Relaxed structures from a DFT study of the reaction N-H* + SiH2(NHtBu)2 → N-SiH(NHtBu)2* + H2 (first ligand exchange) on β-Si3N4(0001) with 6.0 NH2 and 6.0 NH per nm²

They can include metastable forms, forms that only their symmetry keeps from distorting, and reference structures, such as a clean host or a free molecule. Many lattices were held, and may come from another functional. Learned potentials proposed many of the starting structures, and made any amorphous part.

A free molecule (8 C, 22 H, 2 N and 1 Si atoms), relaxed in r2SCAN+rVV10:
33
pbc="F F F"
Si -0.831 -1.017 -1.085
H -0.445 -2.401 -1.457
H -2.014 -0.576 -1.873
C -1.778 -1.718 2.794
C -0.731 -1.251 1.782
C 0.278 -2.37 1.538
C -0.001 -0.018 2.33
N -1.416 -0.933 0.522
H -1.313 -1.957 3.754
H -2.522 -0.933 2.968
H -2.297 -2.605 2.423
H 1.048 -2.054 0.827
H 0.778 -2.634 2.473
H -0.216 -3.26 1.142
H 0.486 -0.237 3.286
H -0.705 0.805 2.489
H 0.761 0.313 1.62
H -2.247 -0.376 0.667
C 0.716 1.609 -3.175
C 0.787 1.301 -1.674
C -0.305 2.082 -0.946
C 2.156 1.712 -1.131
N 0.6 -0.138 -1.446
H 1.488 1.052 -3.715
H -0.257 1.315 -3.577
H 0.867 2.675 -3.373
H -1.298 1.821 -1.327
H -0.282 1.884 0.127
H -0.163 3.154 -1.105
H 2.952 1.143 -1.621
H 2.215 1.521 -0.056
H 2.347 2.775 -1.306
H 1.338 -0.683 -1.875

A slab (8 C, 67 H, 71 N and 46 Si atoms), relaxed in r2SCAN+rVV10 with the first 60 atoms held:
192
Lattice="13.1581 0 0 -6.5791 11.3953 0 0 0 27.5" pbc="T T F"
H 10.907 0.976 6
H 6.859 1.361 6
H 1.971 1.461 6
H 4.328 4.775 6
H 0.28 5.159 6
H 8.55 5.26 6
H -2.251 8.573 6
H 6.859 8.958 6
H 1.971 9.058 6
H 4.546 1.866 6.36
H -0.657 2.727 6.36
H 9.268 3.005 6.359
H -2.033 5.664 6.36
H 5.922 6.525 6.36
H 2.69 6.803 6.359
H 4.546 9.463 6.36
H -0.657 10.323 6.36
H -3.89 10.602 6.359
N 8.772 0 7.197
Si 10.487 0.212 7.197
Si 7.731 1.378 7.197
Si 1.52 2.207 7.197
N -0.203 2.392 7.197
N 4.609 2.426 7.197
N 8.752 2.779 7.197
N 2.193 3.798 7.197
Si 3.908 4.011 7.197
Si 1.152 5.177 7.197
Si 8.099 6.006 7.197
N -1.97 6.225 7.197
N 6.376 6.19 7.197
N 2.173 6.577 7.197
N -4.386 7.597 7.197
Si -2.672 7.809 7.197
Si 7.731 8.975 7.197
Si 1.52 9.804 7.197
N -0.203 9.989 7.197
N 4.609 10.023 7.197
N -4.406 10.375 7.197
N 4.386 0 8.649
N 10.985 1.02 8.649
N 1.97 1.372 8.649
N 6.782 1.406 8.649
Si 5.059 1.591 8.649
Si -1.152 2.42 8.649
Si 9.251 3.586 8.649
N -2.193 3.798 8.649
N 4.406 4.818 8.649
N 0.203 5.205 8.649
N 8.549 5.171 8.649
Si -1.52 5.39 8.649
Si 5.427 6.218 8.649
Si 2.672 7.384 8.649
N 4.386 7.597 8.649
N -2.173 8.617 8.649
N 1.97 8.969 8.649
N 6.782 9.003 8.649
Si 5.059 9.188 8.649
Si -1.152 10.017 8.649
Si -3.908 11.183 8.649
N 8.77 0 10.122
Si 10.489 0.206 10.102
Si 7.738 1.393 10.102
Si 1.504 2.207 10.103
N -0.22 2.391 10.097
N 4.617 2.411 10.095
N 8.76 2.794 10.095
N 2.192 3.798 10.131
Si 3.913 3.995 10.1
Si 1.158 5.186 10.102
Si 8.087 6.006 10.101
N -1.962 6.212 10.095
N 6.361 6.189 10.094
N 2.181 6.588 10.092
N -4.385 7.597 10.127
Si -2.665 7.797 10.102
Si 7.74 8.986 10.101
Si 1.505 9.808 10.092
N -0.219 9.985 10.098
N 4.614 10.011 10.1
N -4.399 10.39 10.095
Si 2.673 7.395 11.548
N 1.962 8.973 11.544
N 10.974 1.014 11.554
N 1.951 1.377 11.557
N 6.798 1.419 11.553
Si 5.082 1.587 11.558
Si -1.166 2.409 11.559
Si 9.245 3.601 11.559
N 4.407 4.8 11.554
N 0.215 5.22 11.556
N 8.53 5.176 11.556
Si -1.506 5.387 11.557
Si 5.417 6.2 11.553
N 4.39 7.593 11.645
N -2.173 8.599 11.557
N 6.799 9.006 11.557
Si 5.08 9.181 11.552
Si -1.166 10 11.56
Si -3.909 11.202 11.555
N 4.39 -0.001 11.651
N -2.194 3.801 11.65
N -0.161 2.414 12.942
N 4.566 2.455 12.934
N 8.743 2.734 12.941
N 6.42 6.211 12.937
N -2.012 6.255 12.939
N 2.184 6.519 12.934
N -0.159 9.993 12.947
N 4.578 10.063 12.926
N -4.405 10.33 12.938
Si 10.482 0.235 13.026
Si 7.716 1.371 13.03
Si 1.536 2.208 13.022
Si 3.896 4.02 13.015
Si 1.141 5.16 13.019
Si 8.117 6.002 13.021
Si -2.681 7.824 13.025
Si 7.737 8.962 13.013
Si 1.532 9.841 12.973
N 8.777 0.005 13.148
N 2.19 3.8 13.178
N 8.768 7.592 13.173
H 4.167 1.822 13.628
H 9.485 2.701 13.641
H -0.504 3.084 13.632
H -2.417 5.621 13.629
H 2.953 6.432 13.603
H 6.038 6.833 13.646
H -3.64 10.273 13.615
H -0.502 10.664 13.638
H 4.791 9.569 13.784
H 1.549 7.989 14.347
N 6.735 1.269 14.421
N 2.11 1.385 14.427
N 4.331 4.926 14.424
N 0.151 5.111 14.432
N 8.671 5.181 14.431
N -2.278 8.729 14.432
N 1.956 8.925 14.443
N 6.755 8.954 14.45
N 10.906 1.095 14.452
H 2.965 8.768 14.454
H 1.834 0.423 14.565
H 11.878 1.326 14.606
H 6.059 1.99 14.619
H 8.358 4.234 14.595
H 5.317 5.077 14.592
H -0.509 5.868 14.559
H -1.312 8.902 14.68
H 6.439 9.854 14.79
H 7.167 8.442 15.22
H 10.458 0.736 15.287
H 7.11 0.812 15.254
H 2.064 1.916 15.286
H 3.864 4.623 15.27
H 0.668 4.943 15.287
H 8.681 5.727 15.282
H -2.811 8.48 15.255
H 4.316 7.149 16.014
H -1.552 11.289 16.042
H 0.203 8.937 16.098
H 2.968 10.183 16.211
Si 1.596 9.504 16.342
H 4.648 8.833 16.466
C 4.526 7.819 16.854
H -1.565 9.792 16.982
N 0.971 11.031 16.977
H 6.186 1.972 17.064
C -1.51 10.879 17.055
N 2.111 8.103 17.243
H 8.312 0.235 17.284
H 5.474 7.514 17.312
H 3.049 5.647 17.598
H 1.355 7.51 17.56
H -2.387 11.23 17.609
C -0.236 11.317 17.78
C 3.388 7.766 17.881
C 6.281 1.435 18.011
C 3.28 6.339 18.416
H 7.189 1.787 18.512
H 5.426 1.695 18.643
H 3.766 9.75 18.665
H 4.216 6.02 18.885
C 3.702 8.724 19.037
H -0.093 9.524 18.99
C -0.156 10.606 19.137
H 2.485 6.265 19.166
H 4.651 8.47 19.522
H 0.738 10.923 19.683
H 2.907 8.686 19.788
H -1.034 10.824 19.755

A slab (8 C, 67 H, 71 N and 46 Si atoms), relaxed in r2SCAN+rVV10 with the first 60 atoms held:
192
Lattice="13.1581 0 0 -6.5791 11.3953 0 0 0 27.5" pbc="T T F"
H 10.907 0.976 6
H 6.859 1.361 6
H 1.971 1.461 6
H 4.328 4.775 6
H 0.28 5.159 6
H 8.55 5.26 6
H -2.251 8.573 6
H 6.859 8.958 6
H 1.971 9.058 6
H 4.546 1.866 6.36
H -0.657 2.727 6.36
H 9.268 3.005 6.359
H -2.033 5.664 6.36
H 5.922 6.525 6.36
H 2.69 6.803 6.359
H 4.546 9.463 6.36
H -0.657 10.323 6.36
H -3.89 10.602 6.359
N 8.772 0 7.197
Si 10.487 0.212 7.197
Si 7.731 1.378 7.197
Si 1.52 2.207 7.197
N -0.203 2.392 7.197
N 4.609 2.426 7.197
N 8.752 2.779 7.197
N 2.193 3.798 7.197
Si 3.908 4.011 7.197
Si 1.152 5.177 7.197
Si 8.099 6.006 7.197
N -1.97 6.225 7.197
N 6.376 6.19 7.197
N 2.173 6.577 7.197
N -4.386 7.597 7.197
Si -2.672 7.809 7.197
Si 7.731 8.975 7.197
Si 1.52 9.804 7.197
N -0.203 9.989 7.197
N 4.609 10.023 7.197
N -4.406 10.375 7.197
N 4.386 0 8.649
N 10.985 1.02 8.649
N 1.97 1.372 8.649
N 6.782 1.406 8.649
Si 5.059 1.591 8.649
Si -1.152 2.42 8.649
Si 9.251 3.586 8.649
N -2.193 3.798 8.649
N 4.406 4.818 8.649
N 0.203 5.205 8.649
N 8.549 5.171 8.649
Si -1.52 5.39 8.649
Si 5.427 6.218 8.649
Si 2.672 7.384 8.649
N 4.386 7.597 8.649
N -2.173 8.617 8.649
N 1.97 8.969 8.649
N 6.782 9.003 8.649
Si 5.059 9.188 8.649
Si -1.152 10.017 8.649
Si -3.908 11.183 8.649
Si 10.492 0.2 10.101
Si 7.739 1.384 10.099
Si 1.504 2.208 10.102
N -0.221 2.394 10.096
N 4.614 2.412 10.093
N 8.76 2.79 10.095
N 2.191 3.799 10.132
Si 3.913 3.997 10.099
Si 1.159 5.191 10.102
Si 8.087 6.012 10.098
N -1.962 6.212 10.095
N 6.361 6.19 10.093
N 2.181 6.592 10.097
N -4.386 7.601 10.128
Si -2.664 7.798 10.102
Si 7.737 8.99 10.101
Si 1.506 9.801 10.109
N -0.219 9.986 10.095
N 4.617 10.008 10.095
N -4.403 10.392 10.094
N 2.194 11.391 10.125
N 6.792 1.415 11.544
Si 9.244 3.609 11.547
N 4.381 -0.001 11.64
N 10.989 1.001 11.555
N 1.948 1.377 11.558
Si 5.076 1.583 11.551
Si -1.166 2.406 11.559
N 4.414 4.798 11.552
N 0.218 5.225 11.559
N 8.54 5.186 11.55
Si -1.504 5.388 11.557
Si 5.417 6.204 11.552
Si 2.668 7.401 11.56
N 4.387 7.594 11.648
N -2.169 8.6 11.555
N 1.946 8.97 11.574
N 6.795 9.015 11.555
Si 5.075 9.181 11.554
Si -1.166 10.007 11.554
Si -3.915 11.2 11.556
N -2.195 3.8 11.655
N -0.157 2.431 12.941
N 4.569 2.444 12.935
N 8.71 2.747 12.923
N 6.424 6.221 12.933
N -2.019 6.255 12.937
N -0.167 10.028 12.934
N 4.56 10.048 12.932
N -4.408 10.325 12.938
Si 10.465 0.218 13.019
Si 7.707 1.364 13.016
Si 1.539 2.21 13.022
Si 3.906 4.013 13.012
Si 1.149 5.16 13.02
Si 8.117 6.014 13.011
N 2.195 6.518 12.952
Si -2.681 7.83 13.021
Si 7.722 8.963 13.019
Si 1.526 9.821 13.037
N 8.765 0.013 13.139
N 2.199 3.799 13.184
N -4.385 7.599 13.182
H 4.166 1.811 13.627
H -0.481 3.131 13.611
H -2.406 5.619 13.632
H 2.99 6.4 13.586
H 6.09 6.91 13.61
H -3.649 10.278 13.62
H -0.522 10.694 13.621
H 9.315 2.936 13.713
H 4.205 9.426 13.657
H 1.877 7.981 14.328
N 6.755 1.266 14.436
N 2.095 1.379 14.43
N 4.366 4.922 14.403
N 0.132 5.093 14.418
N 8.645 5.175 14.44
N -2.251 8.73 14.426
N 6.717 8.888 14.423
N 11.004 0.919 14.504
H 11.961 1.257 14.459
H 5.347 5.147 14.5
H -0.508 5.868 14.542
N 1.974 8.987 14.487
H 1.78 0.428 14.564
H -1.278 8.946 14.595
H 6.074 9.652 14.581
H 6.081 1.975 14.68
H 8.156 4.316 14.658
H 10.428 1.643 14.914
H 7.216 0.824 15.226
H 2.017 1.915 15.285
H 3.971 4.594 15.274
H 0.63 4.9 15.278
H 8.667 5.774 15.256
H -2.715 8.448 15.279
H 7.211 8.653 15.275
H 4.031 7.579 15.604
H 3.004 11.192 15.877
Si 1.509 9.399 16.098
H 2.436 5.723 16.209
H 0.032 9.502 16.284
N 2.17 10.956 16.411
H 8.451 2.212 16.474
H 6.009 11.352 16.544
C 4.21 7.773 16.664
H 4.398 8.845 16.793
H 10.101 1.848 17.032
H 5.116 7.232 16.955
H 6.485 11.131 17.075
N 1.846 8.122 17.203
H 6.493 0.735 17.347
C 9.042 1.812 17.304
C 2.718 5.849 17.257
H 3.582 5.211 17.476
C 3.033 7.324 17.528
C 8.625 0.376 17.632
H 1.031 7.802 17.711
H 1.886 5.514 17.885
C 7.175 0.368 18.119
H 8.901 2.461 18.173
H 0.278 10.755 18.396
H 3.982 11.169 18.408
C 2.947 11.243 18.755
H 7.076 1.005 19.002
C 3.399 7.484 19.008
H 2.615 10.249 19.061
H 3.735 8.501 19.216
H 4.203 6.795 19.286
H 9.5 0.508 19.628
H 2.534 7.27 19.645

A slab (8 C, 67 H, 71 N and 46 Si atoms), relaxed in r2SCAN+rVV10 with the first 60 atoms held:
192
Lattice="13.1581 0 0 -6.5791 11.3953 0 0 0 27.5" pbc="T T F"
H 10.907 0.976 6
H 6.859 1.361 6
H 1.971 1.461 6
H 4.328 4.775 6
H 0.28 5.159 6
H 8.55 5.26 6
H -2.251 8.573 6
H 6.859 8.958 6
H 1.971 9.058 6
H 4.546 1.866 6.36
H -0.657 2.727 6.36
H 9.269 3.005 6.359
H -2.033 5.664 6.36
H 5.922 6.525 6.36
H 2.689 6.803 6.359
H 4.546 9.463 6.36
H -0.657 10.323 6.36
H -3.89 10.602 6.359
N 8.772 0 7.197
Si 10.487 0.212 7.197
Si 7.731 1.379 7.197
Si 1.52 2.207 7.197
N -0.203 2.392 7.197
N 4.609 2.426 7.197
N 8.752 2.779 7.197
N 2.193 3.798 7.197
Si 3.908 4.011 7.197
Si 1.152 5.177 7.197
Si 8.099 6.006 7.197
N -1.97 6.225 7.197
N 6.376 6.191 7.197
N 2.173 6.577 7.197
N -4.386 7.597 7.197
Si -2.672 7.809 7.197
Si 7.731 8.975 7.197
Si 1.52 9.804 7.197
N -0.203 9.989 7.197
N 4.609 10.023 7.197
N -4.406 10.375 7.197
N 4.386 0 8.649
N 10.985 1.02 8.649
N 1.97 1.372 8.649
N 6.783 1.406 8.649
Si 5.059 1.591 8.649
Si -1.152 2.42 8.649
Si 9.251 3.586 8.649
N -2.193 3.799 8.649
N 4.406 4.818 8.649
N 0.203 5.205 8.649
N 8.549 5.171 8.649
Si -1.52 5.389 8.649
Si 5.427 6.218 8.649
Si 2.672 7.384 8.649
N 4.386 7.597 8.649
N -2.173 8.617 8.649
N 1.97 8.969 8.649
N 6.782 9.003 8.649
Si 5.059 9.188 8.649
Si -1.152 10.017 8.649
Si -3.908 11.183 8.649
N 8.773 0 10.134
Si 10.494 0.199 10.102
Si 7.739 1.39 10.102
Si 1.505 2.208 10.101
N -0.22 2.391 10.095
N 4.619 2.414 10.092
N 8.76 2.793 10.095
N 2.194 3.798 10.131
Si 3.915 3.998 10.102
Si 1.159 5.189 10.102
Si 8.083 6.007 10.102
N -1.962 6.21 10.094
N 6.359 6.19 10.096
N 2.181 6.591 10.094
N -4.387 7.597 10.133
Si -2.665 7.796 10.101
Si 7.738 8.988 10.101
Si 1.506 9.804 10.1
N -0.218 9.988 10.091
N 4.619 10.009 10.095
N -4.398 10.389 10.091
Si -1.165 10.006 11.549
Si -3.907 11.201 11.548
N 4.388 0.001 11.634
N 10.992 0.998 11.559
N 1.949 1.374 11.553
N 6.797 1.421 11.556
Si 5.078 1.585 11.551
Si -1.164 2.407 11.558
Si 9.245 3.603 11.556
N 10.964 3.797 11.648
N 4.416 4.796 11.559
N 0.216 5.217 11.556
N 8.527 5.176 11.558
Si -1.504 5.384 11.555
Si 5.415 6.205 11.559
Si 2.666 7.4 11.556
N 4.386 7.597 11.648
N -2.165 8.597 11.555
N 1.949 8.973 11.554
N 6.797 9.023 11.557
Si 5.076 9.183 11.556
N -0.159 2.419 12.94
N 4.558 2.441 12.932
N 8.754 2.725 12.938
N -2.017 6.249 12.937
N 6.422 6.232 12.942
N 2.179 6.518 12.936
N -0.165 10.026 12.931
N 4.55 10.042 12.938
N -4.385 10.323 12.929
Si 10.472 0.223 13.02
Si 7.721 1.365 13.022
Si 1.536 2.205 13.018
Si 3.897 4.013 13.019
Si 1.147 5.158 13.018
Si 8.117 6.012 13.021
Si -2.678 7.823 13.019
Si 7.736 8.969 13.013
Si 1.527 9.809 13.013
N 8.768 0.001 13.189
N 2.192 3.793 13.179
N -4.383 7.6 13.186
H 4.142 1.806 13.615
H 9.513 2.683 13.619
H -0.491 3.106 13.618
H -2.439 5.615 13.618
H 2.935 6.476 13.621
H 6.087 6.925 13.614
H 4.117 9.402 13.607
H -3.625 10.276 13.61
H -0.504 10.706 13.613
N 10.923 1.118 14.426
N 6.721 1.298 14.429
N 2.097 1.37 14.423
N 4.347 4.898 14.422
N 0.146 5.091 14.426
N 8.679 5.172 14.423
N -2.234 8.724 14.426
N 6.733 8.945 14.414
N 2.066 8.965 14.412
H 8.363 4.219 14.548
H 5.315 5.166 14.535
H -0.523 5.841 14.546
H 1.748 8.012 14.531
H 6.054 9.693 14.481
H 1.791 0.415 14.552
H 11.897 1.348 14.566
H 6.05 2.042 14.567
H -1.252 8.931 14.556
H 10.454 0.868 15.286
H 7.203 1.063 15.286
H 2.033 1.903 15.28
H 3.921 4.63 15.299
H 0.658 4.918 15.282
H 8.61 5.7 15.283
H -2.662 8.395 15.282
H 7.219 8.802 15.289
H 2.014 9.486 15.277
H 4.508 7.489 15.361
H 6.783 6.796 16.226
H 4.472 9.775 16.308
H 6.141 4.424 16.735
H 2.495 7.147 16.736
Si 3.93 7.563 16.713
H 2.483 11.307 16.713
N 4.169 9.225 17.105
C 6.931 6.973 17.296
H 1.526 9.973 17.384
H 7.973 6.751 17.545
H 6.743 8.031 17.5
C 2.279 10.73 17.623
H 11.423 0.361 17.656
C 6.284 4.618 17.802
N 4.609 6.405 17.784
H 7.31 4.346 18.071
C 6.001 6.09 18.122
C 3.566 10.069 18.14
H 3.953 5.849 18.316
H 8.431 0.017 18.365
H 5.605 3.965 18.361
C 4.575 11.151 18.529
H 5.488 10.691 18.915
H 2.504 8.435 19.106
H 10.745 0.426 19.292
C 3.231 9.214 19.359
C 6.242 6.35 19.612
H 4.127 8.727 19.749
H 6.083 7.406 19.842
H 7.262 6.081 19.902
H 2.797 9.835 20.147
H 5.551 5.76 20.223

A slab (8 C, 67 H, 71 N and 46 Si atoms), relaxed in r2SCAN+rVV10 with the first 60 atoms held:
192
Lattice="13.1581 0 0 -6.5791 11.3953 0 0 0 27.5" pbc="T T F"
H 10.907 0.976 6
H 6.859 1.361 6
H 1.971 1.461 6
H 4.328 4.775 6
H 0.28 5.159 6
H 8.55 5.26 6
H -2.251 8.573 6
H 6.859 8.958 6
H 1.971 9.058 6
H 4.546 1.866 6.36
H -0.657 2.727 6.36
H 9.269 3.005 6.359
H -2.033 5.664 6.36
H 5.922 6.525 6.36
H 2.689 6.803 6.359
H 4.546 9.463 6.36
H -0.657 10.323 6.36
H -3.89 10.602 6.359
N 8.772 0 7.197
Si 10.487 0.212 7.197
Si 7.731 1.379 7.197
Si 1.52 2.207 7.197
N -0.203 2.392 7.197
N 4.609 2.426 7.197
N 8.752 2.779 7.197
N 2.193 3.798 7.197
Si 3.908 4.011 7.197
Si 1.152 5.177 7.197
Si 8.099 6.006 7.197
N -1.97 6.225 7.197
N 6.376 6.191 7.197
N 2.173 6.577 7.197
N -4.386 7.597 7.197
Si -2.672 7.809 7.197
Si 7.731 8.975 7.197
Si 1.52 9.804 7.197
N -0.203 9.989 7.197
N 4.609 10.023 7.197
N -4.406 10.375 7.197
N 4.386 0 8.649
N 10.985 1.02 8.649
N 1.97 1.372 8.649
N 6.783 1.406 8.649
Si 5.059 1.591 8.649
Si -1.152 2.42 8.649
Si 9.251 3.586 8.649
N -2.193 3.799 8.649
N 4.406 4.818 8.649
N 0.203 5.205 8.649
N 8.549 5.171 8.649
Si -1.52 5.389 8.649
Si 5.427 6.218 8.649
Si 2.672 7.384 8.649
N 4.386 7.597 8.649
N -2.173 8.617 8.649
N 1.97 8.969 8.649
N 6.782 9.003 8.649
Si 5.059 9.188 8.649
Si -1.152 10.017 8.649
Si -3.908 11.183 8.649
N 8.773 0 10.131
Si 10.494 0.199 10.102
Si 7.739 1.389 10.101
Si 1.505 2.208 10.101
N -0.22 2.39 10.095
N 4.619 2.414 10.093
N 8.76 2.791 10.093
N 2.194 3.798 10.131
Si 3.915 3.999 10.102
Si 1.16 5.189 10.101
Si 8.084 6.006 10.101
N -1.962 6.211 10.094
N 6.359 6.19 10.096
N 2.182 6.591 10.094
N -4.386 7.597 10.131
Si -2.664 7.796 10.101
Si 7.739 8.987 10.1
Si 1.506 9.804 10.101
N -0.218 9.99 10.091
N 4.619 10.009 10.096
N -4.399 10.389 10.093
N 4.386 0.003 11.64
N 10.993 0.997 11.559
N 1.949 1.375 11.555
N 6.796 1.421 11.555
Si 5.077 1.588 11.554
Si -1.163 2.405 11.558
Si 9.246 3.601 11.554
N -2.193 3.796 11.647
N 4.413 4.799 11.558
N 0.216 5.214 11.555
N 8.532 5.174 11.553
Si -1.503 5.383 11.554
Si 5.416 6.205 11.559
Si 2.666 7.402 11.557
N -2.165 8.6 11.553
N 1.949 8.974 11.554
N 6.798 9.018 11.557
Si 5.077 9.182 11.558
Si -1.164 10.008 11.55
Si -3.91 11.201 11.551
N 4.387 7.596 11.65
N -0.16 2.416 12.942
N 4.56 2.448 12.936
N 8.756 2.722 12.935
N -2.013 6.248 12.936
N 6.425 6.219 12.942
N 2.176 6.516 12.932
N -0.162 10.025 12.93
N 4.564 10.043 12.945
N -4.392 10.322 12.933
Si 10.476 0.221 13.021
Si 7.725 1.361 13.018
Si 1.535 2.206 13.019
Si 3.895 4.021 13.018
Si 1.145 5.158 13.017
Si 8.122 6.008 13.015
Si -2.673 7.823 13.016
Si 7.736 8.962 13.012
Si 1.529 9.806 13.018
N 2.191 3.794 13.182
N -4.378 7.596 13.179
N 2.194 11.393 13.184
H 4.138 1.813 13.615
H 9.515 2.678 13.616
H -0.496 3.1 13.623
H -2.439 5.616 13.616
H 2.925 6.486 13.625
H 6.087 6.9 13.623
H 4.13 9.403 13.612
H -3.631 10.272 13.611
H -0.502 10.698 13.618
N 10.909 1.119 14.433
N 6.722 1.3 14.425
N 2.1 1.371 14.424
N 4.339 4.915 14.429
N 0.144 5.093 14.427
N 8.695 5.171 14.415
N -2.23 8.725 14.422
N 6.747 8.902 14.426
N 2.062 8.959 14.407
H 1.796 0.415 14.548
H 6.05 2.046 14.545
H 8.374 4.221 14.549
H -0.525 5.842 14.544
H -1.248 8.933 14.549
H 6.062 9.637 14.544
H 11.883 1.337 14.592
H 5.321 5.119 14.561
H 1.752 8.009 14.552
H 10.426 0.845 15.278
H 7.22 1.104 15.284
H 2.025 1.902 15.282
H 3.907 4.596 15.286
H 0.658 4.923 15.282
H 8.626 5.706 15.271
H -2.653 8.394 15.28
H 7.258 8.718 15.28
H 2.202 9.459 15.275
H 4.613 7.746 15.658
H 6.519 6.227 16.309
H 2.489 7.01 16.673
H 4.218 9.994 16.815
Si 3.79 7.695 16.884
H 1.65 11.209 16.899
H 6.152 4.758 17.226
N 3.543 9.363 17.233
C 6.623 5.745 17.286
H 6.446 8.494 17.426
H 9.688 0.613 17.526
H 7.689 5.597 17.491
H 0.949 8.948 17.793
C 2.269 11.356 17.79
N 4.518 6.737 18.123
C 2.775 10.006 18.306
H 4.018 5.886 18.354
C 5.961 6.598 18.375
C 6.602 7.985 18.383
H 8.252 0.478 18.548
H 7.681 7.902 18.545
C 1.585 9.121 18.666
H 1.919 8.151 19.047
H 6.175 8.609 19.17
H 4.527 10.823 19.297
H 0.985 9.597 19.445
C 3.646 10.223 19.548
C 6.153 5.938 19.739
H 5.695 4.943 19.752
H 3.987 9.26 19.937
H 7.215 5.821 19.972
H 3.093 10.744 20.337
H 5.686 6.54 20.523

A slab (8 C, 67 H, 71 N and 46 Si atoms), relaxed in r2SCAN+rVV10 with the first 60 atoms held:
192
Lattice="13.1581 0 0 -6.5791 11.3953 0 0 0 27.5" pbc="T T F"
H 10.907 0.976 6
H 6.859 1.361 6
H 1.971 1.461 6
H 4.328 4.775 6
H 0.28 5.159 6
H 8.55 5.26 6
H -2.251 8.573 6
H 6.859 8.958 6
H 1.971 9.058 6
H 4.546 1.866 6.36
H -0.657 2.727 6.36
H 9.269 3.005 6.359
H -2.033 5.664 6.36
H 5.922 6.525 6.36
H 2.689 6.803 6.359
H 4.546 9.463 6.36
H -0.657 10.323 6.36
H -3.89 10.602 6.359
N 8.772 0 7.197
Si 10.487 0.212 7.197
Si 7.731 1.379 7.197
Si 1.52 2.207 7.197
N -0.203 2.392 7.197
N 4.609 2.426 7.197
N 8.752 2.779 7.197
N 2.193 3.798 7.197
Si 3.908 4.011 7.197
Si 1.152 5.177 7.197
Si 8.099 6.006 7.197
N -1.97 6.225 7.197
N 6.376 6.191 7.197
N 2.173 6.577 7.197
N -4.386 7.597 7.197
Si -2.672 7.809 7.197
Si 7.731 8.975 7.197
Si 1.52 9.804 7.197
N -0.203 9.989 7.197
N 4.609 10.023 7.197
N -4.406 10.375 7.197
N 4.386 0 8.649
N 10.985 1.02 8.649
N 1.97 1.372 8.649
N 6.783 1.406 8.649
Si 5.059 1.591 8.649
Si -1.152 2.42 8.649
Si 9.251 3.586 8.649
N -2.193 3.799 8.649
N 4.406 4.818 8.649
N 0.203 5.205 8.649
N 8.549 5.171 8.649
Si -1.52 5.389 8.649
Si 5.427 6.218 8.649
Si 2.672 7.384 8.649
N 4.386 7.597 8.649
N -2.173 8.617 8.649
N 1.97 8.969 8.649
N 6.782 9.003 8.649
Si 5.059 9.188 8.649
Si -1.152 10.017 8.649
Si -3.908 11.183 8.649
N 8.773 -0.001 10.132
Si 10.494 0.2 10.102
Si 7.739 1.39 10.101
Si 1.506 2.207 10.101
N -0.219 2.39 10.094
N 4.617 2.413 10.094
N 8.761 2.792 10.094
N 2.193 3.798 10.131
Si 3.914 3.999 10.102
Si 1.159 5.189 10.101
Si 8.085 6.007 10.102
N -1.962 6.211 10.094
N 6.36 6.19 10.095
N 2.181 6.59 10.094
N -4.385 7.597 10.132
Si -2.664 7.797 10.1
Si 7.738 8.987 10.102
Si 1.506 9.804 10.101
N -0.218 9.99 10.093
N 4.618 10.01 10.094
N -4.399 10.389 10.094
N 4.386 0.001 11.647
N 10.99 1.001 11.557
N 1.951 1.375 11.554
N 6.796 1.422 11.554
Si 5.076 1.588 11.555
Si -1.163 2.406 11.556
Si 9.247 3.602 11.554
N -2.192 3.797 11.646
N 4.41 4.801 11.556
N 0.215 5.219 11.555
N 8.531 5.174 11.555
Si -1.504 5.384 11.555
Si 5.416 6.206 11.557
Si 2.668 7.399 11.556
N 4.386 7.597 11.648
N -2.164 8.599 11.553
N 1.95 8.971 11.556
N 6.794 9.016 11.556
Si 5.074 9.184 11.557
Si -1.162 10.007 11.554
Si -3.912 11.198 11.555
N -0.157 2.418 12.938
N 4.56 2.452 12.935
N 8.757 2.727 12.937
N -2.021 6.247 12.937
N 6.42 6.215 12.94
N 2.177 6.519 12.937
N -0.156 10.029 12.938
N 4.56 10.048 12.938
N -4.404 10.32 12.936
Si 10.476 0.227 13.02
Si 7.726 1.367 13.016
Si 1.537 2.207 13.017
Si 3.898 4.024 13.019
Si 1.146 5.158 13.015
Si 8.115 6.005 13.018
Si -2.685 7.821 13.011
Si 7.723 8.959 13.018
Si 1.539 9.806 13.019
N 8.77 0.001 13.184
N 2.193 3.797 13.183
N 8.771 7.594 13.178
H 4.145 1.818 13.618
H 9.515 2.678 13.618
H -0.496 3.099 13.619
H -2.458 5.613 13.609
H 2.937 6.468 13.617
H 6.085 6.899 13.62
H 4.135 9.415 13.618
H -3.64 10.262 13.613
H -0.478 10.738 13.6
N 10.914 1.13 14.427
N 6.714 1.311 14.415
N 2.105 1.371 14.418
N 4.338 4.922 14.428
N 0.136 5.09 14.416
N 8.684 5.176 14.425
N -2.235 8.737 14.397
N 6.722 8.889 14.425
N 2.108 8.967 14.418
H 1.803 0.415 14.548
H 6.063 2.074 14.546
H -0.546 5.828 14.53
H 1.81 8.008 14.538
H -1.272 9.04 14.463
H 6.047 9.632 14.55
H 11.895 1.335 14.562
H 8.375 4.224 14.565
H 5.318 5.137 14.556
H 10.479 0.807 15.282
H 7.179 1.057 15.276
H 2.06 1.902 15.277
H 3.913 4.595 15.286
H 0.612 4.869 15.28
H 8.635 5.716 15.279
H -2.608 8.44 15.289
H 7.221 8.692 15.283
H 2.018 9.492 15.279
H -0.056 10.388 16.147
H -2.805 10.553 16.211
H -0.676 7.98 16.281
H 4.784 1.387 16.587
H -1.682 5.833 16.614
H -4.315 11.069 16.964
H 0.823 6.125 17.171
N -0.788 8.279 17.244
C -3.334 10.628 17.166
H 3.298 1.998 17.338
C 4.246 1.487 17.535
Si -0.255 9.884 17.532
C -1.904 6.158 17.637
H -2.884 6.646 17.634
H -3.477 9.62 17.565
C 4.01 0.105 18.158
H 4.837 2.116 18.208
C 0.529 6.424 18.182
C -0.835 7.124 18.151
H -1.963 5.264 18.265
H 1.033 9.971 18.283
N -1.285 10.864 18.486
H 1.296 7.102 18.566
H 0.508 5.53 18.815
H 2.242 0.733 19.259
H -0.823 11.332 19.255
C 3.204 0.249 19.45
C -1.2 7.593 19.557
H -2.164 8.108 19.556
H -3.558 10.664 19.896
H -0.45 8.285 19.951
H 3.748 0.86 20.179
H -1.256 6.737 20.234
